Relaxed point defects in Ge6Si3P4S12 (P-43m)

Each is one defect in a periodic cell, named by the atoms that it adds and removes. Nearby atoms may have rearranged, and its site needn't be the most stable one. Unless it was free, the lattice is the bulk crystal's, which may come from another functional.

One S vacancy (Ge12P8S23Si6, charge +2), loosely relaxed in r2SCAN:
49
Lattice="10.7992 10.7992 0 10.7992 0 -10.7992 0 10.7992 -10.7992" pbc="T T T"
P 12.305 12.307 -20.072
P 20.129 20.129 -20.143
Ge 10.805 10.808 -19.154
S 11.837 9.478 -17.525
S 9.473 11.839 -17.527
Si 10.334 10.339 -16.448
S 9.568 9.575 -14.69
Ge 10.678 10.683 -13.037
P 12.34 9.372 -12.301
P 9.37 12.344 -12.298
P 20.146 12.297 -12.258
P 12.297 20.148 -12.256
S 12.04 4.004 -11.971
S 9.678 6.745 -12.02
S 17.594 9.599 -11.958
S 6.743 9.682 -12.018
S 4.003 12.043 -11.969
S 14.881 11.957 -11.981
S 11.96 14.882 -11.979
S 9.601 17.593 -11.957
Ge 10.814 2.548 -10.784
Si 10.887 5.398 -10.85
Ge 10.774 8.25 -10.812
Ge 2.547 10.816 -10.783
Ge 8.248 10.777 -10.809
Si 16.226 10.762 -10.806
Ge 19.073 10.821 -10.811
Si 5.397 10.889 -10.846
Ge 13.38 10.858 -10.763
Ge 10.86 13.381 -10.761
Si 10.764 16.227 -10.803
Ge 10.822 19.073 -10.81
S 12.083 6.807 -9.747
S 14.84 9.593 -9.659
S 6.806 12.084 -9.74
S 9.598 14.841 -9.654
S 9.709 4.11 -9.621
S 4.108 9.712 -9.618
S 17.552 11.943 -9.617
S 11.946 17.554 -9.615
P 9.354 9.355 -9.344
P 12.297 12.295 -9.298
Ge 10.823 10.823 -8.239
S 11.966 9.626 -6.751
S 9.627 11.967 -6.752
Si 10.804 10.804 -5.381
S 9.644 9.645 -4.011
S 11.983 11.982 -4.044
Ge 10.825 10.825 -2.524

One S vacancy (Ge12P8S23Si6, charge -2), loosely relaxed in r2SCAN:
49
Lattice="10.7992 10.7992 0 10.7992 0 -10.7992 0 10.7992 -10.7992" pbc="T T T"
P 20.077 20.068 -20.228
P 12.2 12.203 -20.148
Ge 10.719 10.72 -19.084
S 11.925 9.548 -17.694
S 9.519 11.924 -17.713
Si 11.062 11.092 -16.21
S 9.899 9.907 -14.801
Ge 11.243 11.244 -13.507
P 20.108 12.252 -12.31
P 12.257 20.114 -12.312
P 12.253 9.346 -12.231
P 9.348 12.262 -12.232
S 11.904 4.043 -11.956
S 17.472 9.662 -12.016
S 4.045 11.912 -11.957
S 9.67 17.472 -12.02
S 9.611 6.769 -11.932
S 6.771 9.615 -11.939
S 14.774 11.965 -11.921
S 11.969 14.774 -11.921
Ge 19.044 10.766 -10.861
Ge 10.774 19.044 -10.865
Ge 10.766 2.494 -10.804
Si 10.728 5.39 -10.758
Ge 10.834 8.292 -10.793
Si 5.395 10.734 -10.763
Ge 2.497 10.773 -10.804
Ge 8.299 10.832 -10.801
Si 16.164 10.834 -10.778
Si 10.841 16.166 -10.779
Ge 13.282 10.731 -10.747
Ge 10.733 13.286 -10.744
S 9.551 3.982 -9.653
S 3.987 9.558 -9.655
S 17.587 11.989 -9.676
S 12.001 17.587 -9.682
S 11.861 6.674 -9.518
S 14.887 9.708 -9.509
S 6.685 11.867 -9.528
S 9.714 14.894 -9.507
P 9.316 9.318 -9.326
P 12.258 12.257 -9.285
Ge 10.78 10.782 -8.287
S 11.952 9.615 -6.749
S 9.612 11.953 -6.748
Si 10.789 10.79 -5.412
S 9.623 9.621 -4.052
S 11.961 11.964 -4.06
Ge 10.795 10.795 -2.539

One S vacancy (Ge12P8S23Si6, charge +1, atomic moments summing to 0.5 μB), loosely relaxed in r2SCAN:
49
Lattice="10.7992 10.7992 0 10.7992 0 -10.7992 0 10.7992 -10.7992" pbc="T T T"
P 20.116 20.118 -20.076
P 12.267 12.27 -19.924
Ge 10.765 10.767 -18.959
S 11.795 9.46 -17.352
S 9.456 11.796 -17.353
Si 10.334 10.336 -16.165
S 9.347 9.349 -14.641
Ge 10.738 10.741 -13.44
P 12.318 9.358 -12.432
P 9.355 12.32 -12.43
P 20.187 12.312 -12.191
P 12.313 20.188 -12.189
S 9.708 6.696 -12.043
S 17.624 9.637 -11.961
S 6.694 9.71 -12.04
S 14.891 11.981 -12.031
S 11.981 14.892 -12.03
S 9.638 17.625 -11.96
S 12.089 3.974 -11.844
S 3.973 12.091 -11.842
Ge 10.824 8.284 -10.933
Ge 8.282 10.825 -10.93
Ge 13.345 10.826 -10.899
Ge 10.826 13.346 -10.899
Si 10.897 5.41 -10.802
Si 16.22 10.797 -10.837
Ge 19.092 10.826 -10.764
Si 5.409 10.9 -10.799
Si 10.798 16.221 -10.835
Ge 10.827 19.093 -10.762
Ge 10.831 2.539 -10.668
Ge 2.538 10.833 -10.666
S 12.077 6.854 -9.752
S 14.821 9.615 -9.734
S 6.854 12.078 -9.747
S 9.616 14.822 -9.731
S 9.705 4.131 -9.567
S 4.129 9.709 -9.563
S 17.541 11.966 -9.621
S 11.966 17.542 -9.618
P 9.356 9.356 -9.469
P 12.275 12.275 -9.418
Ge 10.807 10.808 -8.322
S 11.952 9.635 -6.798
S 9.634 11.952 -6.797
Si 10.812 10.811 -5.412
S 11.992 11.99 -4.062
S 9.672 9.67 -4
Ge 10.852 10.852 -2.506

One S vacancy (Ge12P8S23Si6, charge -1, atomic moments summing to 0.5 μB), loosely relaxed in r2SCAN:
49
Lattice="10.7992 10.7992 0 10.7992 0 -10.7992 0 10.7992 -10.7992" pbc="T T T"
P 12.259 12.263 -20.105
P 20.128 20.122 -20.116
Ge 10.791 10.794 -19.028
S 9.562 11.927 -17.555
S 11.926 9.581 -17.543
Si 10.72 10.736 -16.137
S 9.628 9.635 -14.719
Ge 11.098 11.099 -13.588
P 12.284 9.356 -12.322
P 9.357 12.289 -12.322
P 20.125 12.26 -12.263
P 12.265 20.129 -12.265
S 11.957 4.03 -11.954
S 9.649 6.756 -11.999
S 6.754 9.655 -12.001
S 4.03 11.966 -11.953
S 17.541 9.634 -11.935
S 14.832 11.975 -11.937
S 11.981 14.83 -11.938
S 9.645 17.542 -11.939
Ge 10.838 8.306 -10.873
Ge 8.308 10.84 -10.875
Ge 10.793 2.52 -10.785
Si 10.782 5.412 -10.798
Ge 2.52 10.8 -10.786
Si 5.412 10.79 -10.798
Ge 13.3 10.758 -10.809
Si 16.184 10.818 -10.765
Ge 19.072 10.793 -10.783
Ge 10.761 13.301 -10.809
Si 10.827 16.185 -10.767
Ge 10.801 19.073 -10.784
S 9.605 4.035 -9.645
S 11.926 6.745 -9.613
S 4.036 9.614 -9.645
S 14.848 9.67 -9.575
S 6.749 11.933 -9.615
S 17.571 11.983 -9.622
S 9.678 14.852 -9.573
S 11.995 17.572 -9.627
P 9.323 9.325 -9.403
P 12.256 12.255 -9.335
Ge 10.775 10.777 -8.312
S 11.929 9.601 -6.774
S 9.6 11.931 -6.773
Si 10.772 10.773 -5.421
S 11.943 11.945 -4.062
S 9.616 9.615 -4.038
Ge 10.788 10.788 -2.528

One P vacancy (Ge12P7S24Si6, charge -3), loosely relaxed in r2SCAN:
49
Lattice="10.7992 10.7992 0 10.7992 0 -10.7992 0 10.7992 -10.7992" pbc="T T T"
P 20.167 20.171 -20.094
Ge 11.053 11.01 -19.222
S 11.922 9.541 -17.498
S 9.599 11.931 -17.523
Si 10.753 10.739 -16.262
S 11.942 11.928 -14.859
S 9.593 9.611 -14.802
Ge 10.788 10.787 -13.347
P 12.26 9.328 -12.274
P 9.335 12.259 -12.268
P 20.156 12.31 -12.238
P 12.303 20.181 -12.228
S 4.114 11.921 -12.064
S 11.932 4.075 -12.021
S 9.607 6.794 -12.001
S 6.818 9.589 -12.005
S 17.546 9.619 -11.975
S 14.844 11.968 -11.963
S 11.971 14.847 -11.958
S 9.622 17.549 -11.98
Si 10.749 5.332 -10.854
Si 5.347 10.738 -10.877
Ge 10.792 8.249 -10.815
Ge 8.262 10.783 -10.813
Ge 13.323 10.791 -10.815
Si 16.236 10.795 -10.806
Ge 19.148 10.786 -10.816
Ge 10.794 13.326 -10.809
Si 10.796 16.241 -10.805
Ge 10.783 19.155 -10.817
Ge 11.015 2.37 -10.57
Ge 2.391 11.055 -10.584
S 9.566 4.09 -9.675
S 11.939 6.734 -9.669
S 4.088 9.564 -9.707
S 6.74 11.922 -9.671
S 14.842 9.641 -9.638
S 17.569 11.949 -9.645
S 9.644 14.847 -9.634
S 11.949 17.578 -9.647
P 9.337 9.326 -9.343
P 12.266 12.262 -9.34
Ge 10.795 10.787 -8.28
S 11.968 9.642 -6.754
S 9.64 11.964 -6.763
Si 10.793 10.796 -5.365
S 9.618 9.624 -4.057
S 11.946 11.956 -4.028
Ge 10.776 10.788 -2.452

One P vacancy (Ge12P7S24Si6, charge +1), loosely relaxed in r2SCAN:
49
Lattice="10.7992 10.7992 0 10.7992 0 -10.7992 0 10.7992 -10.7992" pbc="T T T"
P 20.243 20.222 -20.103
Ge 10.994 10.941 -19.238
S 9.996 12.271 -17.75
S 12.283 9.933 -17.721
Si 11.025 11.006 -16.333
S 9.735 9.743 -15.191
S 12.05 12.039 -14.784
Ge 10.749 10.754 -13.454
P 12.183 9.22 -12.393
P 9.214 12.184 -12.392
P 20.234 12.281 -12.173
P 12.305 20.224 -12.166
S 14.789 11.872 -12.053
S 11.869 14.778 -12.06
S 17.602 9.612 -11.98
S 9.612 17.59 -11.988
S 9.738 6.426 -11.874
S 6.41 9.746 -11.875
S 12.276 3.888 -11.653
S 3.853 12.278 -11.611
Ge 10.75 8.164 -10.858
Ge 13.256 10.698 -10.905
Si 16.154 10.746 -10.854
Ge 8.148 10.753 -10.859
Ge 10.696 13.251 -10.906
Si 10.745 16.143 -10.859
Ge 19.047 10.806 -10.777
Ge 10.817 19.033 -10.794
Ge 10.952 2.4 -10.664
Si 11.014 5.29 -10.595
Ge 2.362 10.949 -10.613
Si 5.269 11.008 -10.583
S 14.788 9.544 -9.736
S 17.485 11.938 -9.658
S 9.544 14.782 -9.735
S 11.943 17.471 -9.668
S 12.039 6.833 -9.56
S 6.819 12.036 -9.555
P 9.209 9.216 -9.429
P 12.165 12.165 -9.436
S 9.956 3.884 -9.339
S 3.88 9.938 -9.325
Ge 10.694 10.694 -8.351
S 11.862 9.539 -6.821
S 9.544 11.865 -6.817
Si 10.746 10.743 -5.453
S 11.946 11.934 -4.124
S 9.621 9.613 -4.003
Ge 10.828 10.804 -2.56

One P vacancy (Ge12P7S24Si6, charge -1), loosely relaxed in r2SCAN:
49
Lattice="10.7992 10.7992 0 10.7992 0 -10.7992 0 10.7992 -10.7992" pbc="T T T"
P 20.359 20.33 -20.092
Ge 11.14 11.221 -19.492
S 12.374 10.193 -17.8
S 9.941 12.307 -17.748
Si 11.037 11.093 -16.424
S 9.832 9.752 -15.21
S 12.059 12.108 -14.807
Ge 10.814 10.79 -13.493
P 12.245 9.274 -12.386
P 9.276 12.202 -12.396
P 12.332 20.113 -12.254
P 20.16 12.313 -12.201
S 9.787 6.551 -12.024
S 6.585 9.708 -12.035
S 14.846 11.886 -12.019
S 11.88 14.825 -12.035
S 17.579 9.52 -11.921
S 9.519 17.567 -11.918
S 3.82 12.059 -11.476
S 12.118 3.78 -11.309
Ge 10.794 8.197 -10.89
Ge 13.286 10.736 -10.889
Ge 8.201 10.755 -10.9
Ge 10.73 13.268 -10.905
Si 16.194 10.721 -10.821
Ge 19.096 10.768 -10.82
Si 10.723 16.177 -10.831
Ge 10.799 19.081 -10.844
Si 5.292 10.766 -10.663
Si 10.802 5.294 -10.594
Ge 2.36 10.636 -10.416
Ge 10.604 2.379 -10.343
S 14.784 9.566 -9.693
S 17.529 11.899 -9.652
S 9.563 14.766 -9.709
S 11.92 17.505 -9.676
S 6.782 11.893 -9.592
S 9.402 4.126 -9.508
S 11.92 6.797 -9.544
P 9.264 9.246 -9.461
S 4.098 9.42 -9.549
P 12.196 12.198 -9.421
Ge 10.72 10.717 -8.342
S 11.886 9.586 -6.791
S 9.576 11.894 -6.808
Si 10.766 10.786 -5.401
S 11.961 11.968 -4.082
S 9.63 9.677 -3.978
Ge 10.861 10.836 -2.464

One P vacancy (Ge12P7S24Si6, charge -2, atomic moments summing to 0.6 μB), loosely relaxed in r2SCAN:
49
Lattice="10.7992 10.7992 0 10.7992 0 -10.7992 0 10.7992 -10.7992" pbc="T T T"
P 20.381 20.366 -20.085
Ge 11.218 11.233 -19.329
S 12.261 9.897 -17.585
S 9.875 12.214 -17.576
Si 10.99 10.967 -16.318
S 9.763 9.713 -15.016
S 12.057 12.058 -14.757
Ge 10.822 10.806 -13.399
P 12.28 9.313 -12.317
P 9.303 12.245 -12.33
P 20.092 12.293 -12.311
P 12.301 20.099 -12.329
S 9.78 6.659 -12.111
S 6.674 9.713 -12.1
S 14.881 11.911 -11.974
S 11.886 14.863 -11.999
S 17.568 9.499 -11.855
S 9.506 17.582 -11.873
S 3.896 12.029 -11.646
S 12.046 3.845 -11.545
Ge 10.81 8.209 -10.881
Ge 8.216 10.771 -10.885
Si 5.303 10.734 -10.765
Si 16.232 10.746 -10.769
Ge 13.323 10.774 -10.834
Ge 19.136 10.785 -10.828
Ge 10.75 13.311 -10.849
Si 10.738 16.226 -10.793
Ge 10.805 19.135 -10.838
Si 10.753 5.297 -10.732
Ge 2.36 10.693 -10.499
Ge 10.63 2.359 -10.442
S 9.338 4.145 -9.689
S 4.108 9.373 -9.701
S 11.949 17.558 -9.674
S 11.881 6.741 -9.582
S 14.812 9.63 -9.606
S 6.745 11.853 -9.601
S 17.577 11.937 -9.644
S 9.605 14.813 -9.638
P 9.284 9.262 -9.458
P 12.219 12.234 -9.38
Ge 10.733 10.734 -8.353
S 11.897 9.589 -6.817
S 9.569 11.893 -6.827
Si 10.751 10.766 -5.426
S 9.609 9.625 -4.051
S 11.926 11.948 -4.107
Ge 10.8 10.803 -2.499

One Si vacancy (Ge12P8S24Si5, charge -4), loosely relaxed in r2SCAN:
49
Lattice="10.7992 10.7992 0 10.7992 0 -10.7992 0 10.7992 -10.7992" pbc="T T T"
P 12.403 12.248 -20.147
P 20.238 20.134 -20.137
Ge 10.93 10.842 -19.108
S 9.641 11.913 -17.565
S 12.002 9.626 -17.549
Si 10.802 10.751 -16.199
S 9.599 9.623 -14.852
S 11.967 11.914 -14.837
Ge 10.675 10.842 -13.297
P 12.164 9.341 -12.257
P 9.201 12.244 -12.258
P 20.245 12.258 -12.26
P 12.399 20.14 -12.257
S 7.172 9.392 -12.196
S 3.584 12.22 -12.2
S 12.01 4.051 -11.975
S 9.597 6.746 -11.971
S 17.58 9.645 -11.951
S 14.821 11.962 -11.95
S 11.955 14.829 -11.921
S 9.639 17.57 -11.919
Ge 10.94 2.493 -10.759
Si 10.804 5.397 -10.848
Ge 10.676 8.3 -10.755
Ge 2.865 10.793 -10.802
Ge 7.937 10.791 -10.801
Ge 13.24 10.804 -10.798
Si 16.2 10.802 -10.797
Ge 19.164 10.799 -10.799
Ge 10.66 13.292 -10.844
Si 10.798 16.199 -10.759
Ge 10.933 19.105 -10.842
S 9.65 4.031 -9.681
S 11.969 6.76 -9.686
S 14.82 9.652 -9.641
S 17.583 11.95 -9.642
S 9.59 14.856 -9.634
S 12.003 17.542 -9.631
P 9.206 9.34 -9.351
S 3.609 9.385 -9.403
S 7.245 12.21 -9.38
P 12.152 12.261 -9.341
Ge 10.661 10.76 -8.305
S 11.958 9.684 -6.77
S 9.593 11.97 -6.742
Si 10.801 10.844 -5.399
S 12.009 11.965 -4.052
S 9.639 9.678 -4.036
Ge 10.931 10.751 -2.497

One Si vacancy (Ge12P8S24Si5, charge -3, atomic moments summing to 0.6 μB), loosely relaxed in r2SCAN:
49
Lattice="10.7992 10.7992 0 10.7992 0 -10.7992 0 10.7992 -10.7992" pbc="T T T"
P 12.372 12.243 -20.134
P 20.216 20.138 -20.131
Ge 10.894 10.844 -19.083
S 9.634 11.949 -17.559
S 11.996 9.649 -17.53
Si 10.794 10.786 -16.192
S 9.604 9.63 -14.862
S 11.931 11.959 -14.814
Ge 10.678 10.827 -13.297
P 20.243 12.249 -12.25
P 12.17 9.349 -12.244
S 7.133 9.433 -12.221
S 3.638 12.181 -12.227
P 9.207 12.238 -12.227
P 12.397 20.147 -12.217
S 12 4.061 -11.959
S 9.608 6.733 -11.964
S 17.572 9.642 -11.954
S 11.947 14.825 -11.962
S 9.643 17.573 -11.96
S 14.826 11.97 -11.949
Ge 10.921 2.504 -10.756
Si 10.803 5.397 -10.815
Ge 10.691 8.287 -10.76
Ge 2.861 10.833 -10.794
Ge 7.948 10.762 -10.792
Ge 13.263 10.809 -10.793
Si 16.201 10.805 -10.794
Ge 19.143 10.795 -10.8
Ge 10.695 13.302 -10.835
Si 10.796 16.2 -10.802
Ge 10.895 19.095 -10.833
S 9.594 14.865 -9.653
S 9.657 4.027 -9.646
S 11.953 6.769 -9.648
S 14.825 9.653 -9.632
S 17.583 11.957 -9.64
S 11.996 17.533 -9.648
S 3.773 9.36 -9.525
S 7.089 12.246 -9.5
P 9.231 9.344 -9.344
P 12.168 12.255 -9.332
Ge 10.69 10.755 -8.28
S 11.957 9.641 -6.768
S 9.589 11.936 -6.719
Si 10.806 10.8 -5.391
S 12.01 11.95 -4.069
S 9.677 9.628 -4.005
Ge 10.938 10.765 -2.495

One Ge vacancy (Ge11P8S24Si6, charge -4), loosely relaxed in r2SCAN:
49
Lattice="10.7992 10.7992 0 10.7992 0 -10.7992 0 10.7992 -10.7992" pbc="T T T"
P 20.29 20.205 -20.12
Ge 11.17 11.061 -19.34
S 11.992 9.614 -17.593
S 9.671 11.989 -17.585
Si 10.793 10.774 -16.341
S 9.625 9.589 -14.913
S 11.954 11.908 -14.86
Ge 10.76 10.748 -13.392
P 12.223 19.931 -12.467
P 12.219 9.265 -12.322
P 9.277 12.198 -12.313
P 20.284 12.278 -12.201
S 11.992 4.003 -11.954
S 9.621 6.685 -12.018
S 17.61 9.603 -11.981
S 14.851 11.893 -12.019
S 11.849 14.823 -12.005
S 6.391 9.856 -11.765
S 9.369 17.455 -11.792
S 3.969 12.521 -11.401
Ge 13.318 10.718 -10.875
Ge 10.801 19.126 -10.937
Si 10.772 5.256 -10.816
Ge 10.747 8.203 -10.847
Ge 8.147 10.818 -10.796
Si 16.261 10.755 -10.84
Ge 19.205 10.795 -10.806
Ge 10.748 13.262 -10.849
Si 10.691 16.192 -10.776
Ge 11.146 2.259 -10.527
Si 5.215 11.175 -10.456
S 11.919 6.734 -9.666
S 14.854 9.581 -9.698
P 2.354 11.898 -9.71
S 17.562 11.933 -9.668
S 11.936 17.528 -9.725
S 9.628 4.015 -9.621
S 9.651 14.733 -9.572
S 6.955 12.134 -9.481
P 9.259 9.293 -9.411
P 12.245 12.178 -9.41
S 3.96 10.221 -9.122
Ge 10.738 10.741 -8.336
S 9.642 12.018 -6.865
S 11.826 9.571 -6.774
Si 10.682 10.812 -5.405
S 9.361 9.804 -4.135
S 11.934 11.865 -4.076
Ge 10.8 10.661 -2.471

One interstitial S atom (Ge12P8S25Si6, charge -2), relaxed in r2SCAN:
51
Lattice="10.7992 10.7992 0 10.7992 0 -10.7992 0 10.7992 -10.7992" pbc="T T T"
P 12.295 12.151 -20.248
P 20.085 20.032 -20.197
Ge 10.838 10.672 -19.133
S 13.32 12.999 -18.806
S 9.636 11.865 -17.621
S 11.898 9.467 -17.527
Si 10.838 10.786 -16.251
S 12.052 12.028 -14.976
S 9.698 9.733 -14.762
Ge 10.943 10.949 -13.362
P 12.428 9.525 -12.261
P 9.515 12.429 -12.254
P 12.281 20.119 -12.3
S 9.82 7.068 -12.219
S 7.077 9.734 -12.174
P 20.109 12.351 -12.159
S 17.482 9.636 -11.957
S 9.691 17.458 -12.014
S 4.083 11.702 -11.918
S 14.946 12.155 -11.799
S 12.176 14.894 -11.829
S 11.658 4.018 -11.599
Ge 10.93 8.432 -10.86
Si 5.58 10.619 -10.915
Ge 19.107 10.769 -10.851
Ge 8.423 10.925 -10.852
Ge 10.783 19.087 -10.889
Si 10.55 5.607 -10.802
Si 10.897 16.241 -10.762
Si 16.259 10.845 -10.719
Ge 13.409 10.942 -10.719
Ge 10.948 13.393 -10.711
Ge 2.727 10.429 -10.571
Ge 10.282 2.762 -10.194
S 4.521 9.138 -9.855
S 8.958 4.746 -9.775
S 6.803 11.94 -9.717
S 11.909 6.864 -9.647
S 14.869 9.699 -9.564
S 9.744 14.894 -9.565
S 11.999 17.654 -9.63
S 17.658 11.915 -9.543
P 9.435 9.442 -9.383
P 12.352 12.338 -9.199
Ge 10.856 10.851 -8.194
S 12.005 9.703 -6.654
S 9.693 12.034 -6.69
Si 10.849 10.889 -5.278
S 12.018 12.079 -3.953
S 9.68 9.762 -3.932
Ge 10.866 10.969 -2.355

One interstitial S atom (Ge12P8S25Si6, charge -1, atomic moments summing to 0.6 μB), relaxed in r2SCAN:
51
Lattice="10.7992 10.7992 0 10.7992 0 -10.7992 0 10.7992 -10.7992" pbc="T T T"
P 20.106 20.035 -20.192
P 12.255 12.132 -20.149
Ge 10.787 10.653 -19.052
S 13.357 13.039 -18.829
S 9.601 11.851 -17.563
S 11.885 9.467 -17.493
Si 10.815 10.767 -16.192
S 12.039 12.001 -14.936
S 9.681 9.704 -14.719
Ge 10.924 10.929 -13.32
P 9.483 12.419 -12.25
P 12.277 20.145 -12.337
P 12.403 9.482 -12.248
P 20.109 12.324 -12.201
S 9.771 6.952 -12.099
S 6.962 9.759 -12.114
S 9.72 17.49 -12.017
S 17.512 9.66 -11.94
S 4.07 11.875 -11.923
S 12.161 14.879 -11.856
S 14.924 12.12 -11.809
S 11.849 4.039 -11.735
Si 5.531 10.755 -10.865
Ge 10.819 19.089 -10.883
Si 10.721 5.552 -10.772
Ge 10.901 8.401 -10.837
Ge 19.1 10.786 -10.81
Ge 8.387 10.919 -10.845
Si 10.919 16.243 -10.776
Ge 2.672 10.585 -10.709
Ge 13.396 10.908 -10.71
Si 16.25 10.851 -10.706
Ge 10.929 13.393 -10.719
Ge 10.53 2.681 -10.478
S 4.366 9.374 -9.764
S 6.82 12.01 -9.691
S 12.046 17.657 -9.655
S 9.308 4.48 -9.636
S 11.99 6.873 -9.639
S 9.759 14.915 -9.569
S 14.877 9.697 -9.547
S 17.652 11.938 -9.53
P 9.394 9.417 -9.379
P 12.333 12.327 -9.21
Ge 10.821 10.847 -8.226
S 11.955 9.682 -6.688
S 9.632 12.022 -6.737
Si 10.787 10.876 -5.342
S 9.619 9.739 -3.985
S 11.954 12.073 -4.013
Ge 10.825 10.921 -2.451

One interstitial P atom (Ge12P9S24Si6, charge +1), relaxed in r2SCAN:
51
Lattice="10.7992 10.7992 0 10.7992 0 -10.7992 0 10.7992 -10.7992" pbc="T T T"
P 20.033 20.026 -20.341
P 12.197 12.195 -20.147
Ge 10.677 10.674 -19.274
S 11.773 9.401 -17.733
S 9.399 11.772 -17.739
Si 10.696 10.699 -16.457
P 12.266 12.265 -16.055
S 9.821 9.83 -14.755
S 12.4 12.4 -14.096
Ge 10.884 10.89 -13.105
P 20.124 12.293 -12.334
P 12.296 20.128 -12.34
P 12.308 9.344 -12.129
S 17.452 9.682 -12.073
P 9.343 12.313 -12.123
S 9.689 17.451 -12.076
S 11.969 4.025 -11.945
S 9.639 6.76 -11.949
S 6.761 9.641 -11.949
S 4.029 11.972 -11.945
S 14.788 12.029 -11.821
S 12.035 14.783 -11.822
Ge 19.028 10.794 -10.941
Ge 10.802 19.027 -10.946
Ge 10.759 2.522 -10.813
Si 10.796 5.383 -10.783
Ge 2.524 10.762 -10.817
Si 5.385 10.797 -10.783
Si 16.193 10.803 -10.764
Si 10.813 16.193 -10.767
Ge 10.777 8.246 -10.729
Ge 8.247 10.777 -10.726
Ge 13.336 10.812 -10.622
Ge 10.816 13.337 -10.619
S 17.604 11.954 -9.657
S 11.967 17.604 -9.666
S 9.609 4.03 -9.628
S 11.959 6.729 -9.593
S 4.029 9.609 -9.631
S 6.729 11.957 -9.589
S 14.892 9.639 -9.533
S 9.648 14.896 -9.531
P 9.293 9.291 -9.273
P 12.253 12.249 -9.154
Ge 10.752 10.752 -8.199
S 11.924 9.574 -6.708
S 9.572 11.925 -6.712
Si 10.775 10.778 -5.369
S 11.97 11.975 -4.068
S 9.619 9.621 -3.997
Ge 10.819 10.822 -2.542

One interstitial P atom (Ge12P9S24Si6, charge +3), relaxed in r2SCAN:
51
Lattice="10.7992 10.7992 0 10.7992 0 -10.7992 0 10.7992 -10.7992" pbc="T T T"
P 19.991 20.157 -20.174
P 12.199 12.365 -20.089
Ge 10.746 10.781 -19.143
S 11.973 9.539 -17.721
S 9.608 11.872 -17.542
Si 10.853 10.673 -16.322
S 12.102 11.812 -14.953
S 9.773 9.436 -14.897
Ge 11.002 10.596 -13.517
P 20.15 12.292 -12.305
S 9.59 17.717 -12.322
S 6.758 9.823 -12.161
S 3.862 12.058 -12.233
S 11.789 14.803 -12.162
P 9.486 12.101 -12.109
P 12.335 20.089 -12.111
S 17.393 9.794 -11.958
S 11.896 4.174 -11.89
P 12.207 9.444 -11.927
S 9.525 6.873 -11.821
S 14.725 12.183 -11.778
P 7.874 13.702 -11.651
Si 5.314 11.028 -11.161
Si 10.579 16.271 -11.206
Ge 10.727 2.611 -10.793
Ge 18.992 10.895 -10.844
Ge 10.669 19.076 -10.801
Si 10.693 5.452 -10.683
Ge 8.273 10.644 -10.747
Ge 2.51 10.933 -10.74
Si 16.156 10.978 -10.691
Ge 10.931 13.317 -10.738
Ge 10.666 8.297 -10.57
Ge 13.315 10.999 -10.55
S 6.87 12.452 -10.113
S 9.127 14.743 -10.147
S 9.513 4.057 -9.591
S 4.3 10.067 -9.609
S 17.585 12.113 -9.598
S 11.522 17.293 -9.648
S 11.824 6.796 -9.432
S 14.827 9.837 -9.431
P 9.178 9.373 -9.081
P 12.19 12.437 -9.052
Ge 10.643 10.933 -8.081
S 11.89 9.682 -6.736
S 9.541 12.027 -6.503
Si 10.798 10.794 -5.256
S 9.697 9.565 -3.91
S 12.056 11.902 -3.945
Ge 10.863 10.771 -2.426

One interstitial P atom (Ge12P9S24Si6, charge -1), loosely relaxed in r2SCAN:
51
Lattice="10.7992 10.7992 0 10.7992 0 -10.7992 0 10.7992 -10.7992" pbc="T T T"
P 12.785 12.82 -20.892
P 20.241 20.206 -20.074
P 12.397 12.409 -18.886
Ge 10.811 10.802 -18.767
S 11.554 9.205 -17.293
S 9.196 11.532 -17.305
Si 10.458 10.46 -16.004
S 11.755 11.771 -14.862
S 9.425 9.425 -14.457
Ge 10.729 10.732 -13.197
S 11.439 4.368 -12.597
S 4.392 11.502 -12.565
P 20.035 12.19 -12.398
P 12.227 20.059 -12.404
P 12.244 9.305 -12.169
P 9.303 12.236 -12.155
S 11.871 14.913 -12.062
S 14.936 11.854 -12.049
S 9.572 17.636 -11.852
S 9.354 7.013 -11.769
S 17.632 9.522 -11.827
S 6.995 9.362 -11.742
Ge 10.849 2.651 -11.232
Ge 2.657 10.896 -11.229
Si 10.598 5.469 -10.994
Si 5.473 10.633 -10.964
Ge 13.385 10.809 -10.818
Si 16.264 10.761 -10.769
Ge 10.816 13.38 -10.817
Si 10.796 16.259 -10.787
Ge 10.863 19.14 -10.76
Ge 19.143 10.816 -10.748
Ge 10.79 8.31 -10.641
Ge 8.318 10.78 -10.622
S 9.649 3.961 -9.841
S 3.949 9.701 -9.819
S 11.922 6.616 -9.738
S 6.645 11.922 -9.695
S 12.043 17.574 -9.663
S 14.863 9.678 -9.567
S 17.584 11.99 -9.634
S 9.702 14.876 -9.573
P 12.411 12.404 -9.423
P 9.477 9.456 -9.09
Ge 11.002 10.988 -8.25
S 9.863 12.205 -6.754
S 12.226 9.872 -6.744
Si 10.933 10.931 -5.414
S 9.672 9.654 -4.267
S 11.993 12.012 -3.922
Ge 10.718 10.713 -2.588
